Relaxed structures: Fm-3m SrF2(111) on P-421m BaS3(100)

2 cells of SrF2(111) on 1 of BaS3(100), with [10-1] along [001]; the film is strained by +2.0% and −2.9% in the plane and +0.6% along its normal. The learned potential PET-MAD placed the film on the substrate, for up to three pairs of terminations. DFT then relaxed up to 6 Å on each side of the interface, with the rest of the substrate held and the rest of the film rigid, and the same atoms of each slab alone.

The interface (6 Ba, 24 F, 18 S and 12 Sr atoms), relaxed in r2SCAN+rVV10:
60
Lattice="4.1638 0 0 0 6.8689 0 0 0 53.76" pbc="T T F"
S 2.135 1.434 6.929
S 3.255 0.137 8.066
Ba 4.144 3.363 8.4
S 2.137 5.71 9.316
S 1.987 2.168 10.472
Ba 4.136 6.821 11.63
S 0.856 3.409 11.698
S 1.986 4.665 12.891
S 2.177 1.231 13.864
S 3.3 0 15.095
Ba 0 3.434 15.095
S 2.177 5.638 16.326
S 1.986 2.204 17.298
Ba 0 0 18.529
S 0.864 3.434 18.529
S 1.986 4.665 19.76
S 2.177 1.231 20.733
S 3.304 6.853 21.946
Ba 0.018 3.404 21.993
S 2.179 5.617 23.181
S 2.005 2.198 24.235
Ba 4.14 6.821 25.325
S 0.871 3.442 25.472
S 2.071 4.731 26.572
F 3.387 0.032 27.86
F 0.664 2.933 28.737
Sr 0.614 5.265 29.213
Sr 2.773 1.928 29.27
F 0.816 0.622 30.123
F 2.729 4.351 30.073
F 2.821 1.858 31.717
F 0.677 5.244 31.755
Sr 0.721 0.701 32.582
Sr 2.775 4.156 32.588
F 0.708 3.022 33.426
F 2.79 6.456 33.426
F 0.708 0.684 35.086
F 2.79 4.118 35.086
Sr 0.708 2.997 35.934
Sr 2.79 6.431 35.934
F 2.79 1.877 36.78
F 0.708 5.311 36.78
F 0.708 2.974 38.44
F 2.79 6.408 38.44
Sr 2.79 1.852 39.288
Sr 0.708 5.287 39.288
F 0.708 0.732 40.134
F 2.79 4.166 40.134
F 2.79 1.829 41.794
F 0.708 5.263 41.794
Sr 0.705 0.708 42.643
Sr 2.787 4.143 42.643
F 0.709 3.022 43.495
F 2.791 6.456 43.495
F 0.711 0.674 45.125
F 2.793 4.109 45.125
Sr 0.71 2.987 45.978
Sr 2.792 6.421 45.978
F 2.794 1.854 46.808
F 0.712 5.288 46.808

The strained slab of Fm-3m SrF2(111) alone (24 F and 12 Sr atoms), relaxed in r2SCAN+rVV10:
36
Lattice="4.1638 0 0 0 6.8689 0 0 0 32" pbc="T T F"
F 0.715 2.979 6.799
F 2.797 6.414 6.799
Sr 2.796 1.846 7.632
Sr 0.714 5.28 7.632
F 0.715 0.722 8.487
F 2.796 4.157 8.487
F 2.796 1.809 10.115
F 0.714 5.243 10.115
Sr 0.712 0.688 10.969
Sr 2.794 4.123 10.969
F 0.713 3.002 11.819
F 2.795 6.437 11.819
F 0.714 0.665 13.479
F 2.796 4.099 13.479
Sr 0.713 2.978 14.326
Sr 2.795 6.412 14.326
F 2.795 1.857 15.173
F 0.713 5.292 15.173
F 0.714 2.954 16.833
F 2.796 6.389 16.833
Sr 2.795 1.833 17.68
Sr 0.713 5.267 17.68
F 0.713 0.713 18.527
F 2.795 4.147 18.527
F 2.796 1.81 20.187
F 0.714 5.244 20.187
Sr 0.71 0.689 21.036
Sr 2.792 4.123 21.036
F 0.714 3.003 21.888
F 2.796 6.437 21.888
F 0.716 0.655 23.517
F 2.798 4.089 23.517
Sr 0.715 2.967 24.37
Sr 2.797 6.402 24.37
F 2.799 1.834 25.201
F 0.717 5.269 25.201
